Relaxed point defects in YBiO4 (P2/c)

Each is one defect in a periodic cell, named by the atoms that it adds and removes. Nearby atoms may have rearranged, and its site needn't be the most stable one. Unless it was free, the lattice is the bulk crystal's, which may come from another functional.

Bi in place of one Y atom (Bi25O96Y23, charge +1, atomic moments summing to 0.9 μB), relaxed in r2SCAN:
144
Lattice="-6.228 0 10.8286 -4.7622 11.0184 -5.5148 -4.7622 -11.0184 -5.5148" pbc="T T T"
O -8.435 -2.486 -8.38
O -8.435 3.014 -8.401
O -8.547 0.338 -7.917
Bi -7.269 -3.94 -6.905
Y -9.898 -1.32 -6.923
Bi -7.248 1.596 -6.897
O -11.255 0.292 -5.983
O -6.018 -5.214 -5.9
O -6.011 0.308 -5.91
O -6.005 5.824 -5.904
O -8.682 -3.017 -5.663
O -8.679 2.499 -5.675
O -6.096 -8.004 -5.42
O -6.097 -2.507 -5.435
O -6.098 3.013 -5.431
O -6.097 8.533 -5.44
O -8.752 -0.316 -5.214
O -8.764 5.197 -5.192
Bi -4.885 -9.763 -4.153
Bi -7.522 -7.073 -4.185
Y -10.14 -4.221 -4.216
Y -4.885 -4.228 -4.153
Bi -7.505 -1.584 -4.188
Y -10.128 1.28 -4.229
Y -4.885 1.288 -4.153
Bi -7.511 3.938 -4.178
Y -4.885 6.805 -4.153
O -11.506 -0.308 -3.25
O -6.249 -5.839 -3.173
O -6.249 -0.317 -3.185
O -6.254 5.207 -3.181
O -6.233 10.7 -3.21
O -8.921 -2.501 -2.943
O -3.672 -2.507 -2.871
O -8.924 3.004 -2.947
O -3.67 3.012 -2.874
O -11.591 -3.011 -2.775
O -11.582 2.489 -2.786
O -6.325 -8.563 -2.716
O -6.34 -3.021 -2.709
O -6.341 2.498 -2.709
O -6.353 8.019 -2.707
O -9.004 -5.21 -2.473
O -9.008 0.305 -2.474
O -9.012 5.811 -2.47
O -3.751 -5.215 -2.407
O -3.759 0.308 -2.396
O -3.764 5.824 -2.402
Bi -7.755 -3.941 -1.462
Y -10.374 -1.294 -1.499
Bi -12.993 1.56 -1.548
Bi -7.754 1.57 -1.463
Y -10.378 4.213 -1.497
Bi -7.762 7.076 -1.46
Bi -7.766 -9.459 -1.444
Y -5.128 -6.795 -1.417
Bi -2.501 -3.941 -1.402
Y -5.132 -1.298 -1.429
Bi -2.521 1.594 -1.408
Y -5.137 4.222 -1.432
O -11.747 -5.207 -0.522
O -6.499 -5.206 -0.457
O -11.764 0.293 -0.518
O -6.492 0.307 -0.46
O -6.5 5.819 -0.458
O -1.224 0.337 -0.388
O -9.176 -8.53 -0.206
O -9.166 -3.018 -0.219
O -9.172 2.491 -0.22
O -9.167 8.007 -0.217
O -3.913 -3.02 -0.148
O -11.824 -2.507 -0.051
O -3.914 2.503 -0.145
O -11.857 3 -0.062
O -6.592 -8.018 0.001
O -6.585 -2.503 0.015
O -6.585 3.006 0.017
O -6.586 8.515 0.019
O -14.531 -0.32 0.221
O -9.255 -5.83 0.257
O -9.258 -0.317 0.257
O -3.984 -0.307 0.315
O -9.255 5.193 0.255
O -4.01 5.201 0.318
Y -10.616 -4.227 1.227
Bi -13.23 -1.604 1.203
Y -10.623 1.282 1.226
Bi -13.237 3.945 1.194
Y -10.619 6.797 1.223
Bi -7.998 -7.092 1.261
Y -5.381 -4.228 1.296
Bi -7.999 -1.58 1.261
Bi -2.767 -1.605 1.321
Y -5.374 1.282 1.297
Bi -7.998 3.928 1.262
Bi -7.998 9.442 1.261
O -11.994 -5.821 2.201
O -12.014 -0.306 2.208
O -11.986 5.201 2.205
O -6.742 -5.83 2.266
O -6.74 -0.316 2.266
O -6.741 5.193 2.267
O -9.405 -8.018 2.521
O -9.413 -2.503 2.508
O -9.412 3.006 2.506
O -9.41 8.515 2.504
O -4.173 -2.507 2.575
O -4.139 3.001 2.586
O -12.084 -3.019 2.671
O -6.832 -3.018 2.743
O -12.082 2.504 2.669
O -6.825 2.491 2.743
O -9.504 -10.727 2.992
O -9.498 -5.206 2.98
O -9.506 0.308 2.983
O -4.236 0.294 3.043
O -9.497 5.818 2.98
Y -10.868 -6.795 3.941
Y -10.861 9.699 3.932
Bi -8.242 -3.941 3.986
Y -10.865 -1.298 3.953
Y -5.624 -1.294 4.023
Bi -8.244 1.57 3.986
Y -10.859 4.223 3.956
Y -5.618 4.213 4.021
Bi -8.234 7.076 3.983
O -6.993 -5.21 4.996
O -6.99 0.305 4.998
O -9.671 -8.562 5.238
O -9.657 -3.021 5.233
O -9.656 2.498 5.232
O -9.644 8.019 5.23
O -7.076 -2.501 5.467
O -7.073 3.005 5.47
O -9.747 -5.839 5.698
O -9.748 -0.318 5.709
O -9.742 5.207 5.706
O -4.491 -0.308 5.773
Bi -8.491 -1.584 6.711
Bi -8.485 3.937 6.703
Y -5.87 1.281 6.752
O -7.245 -0.317 7.737
O -7.315 -3.017 8.186
O -7.318 2.499 8.199
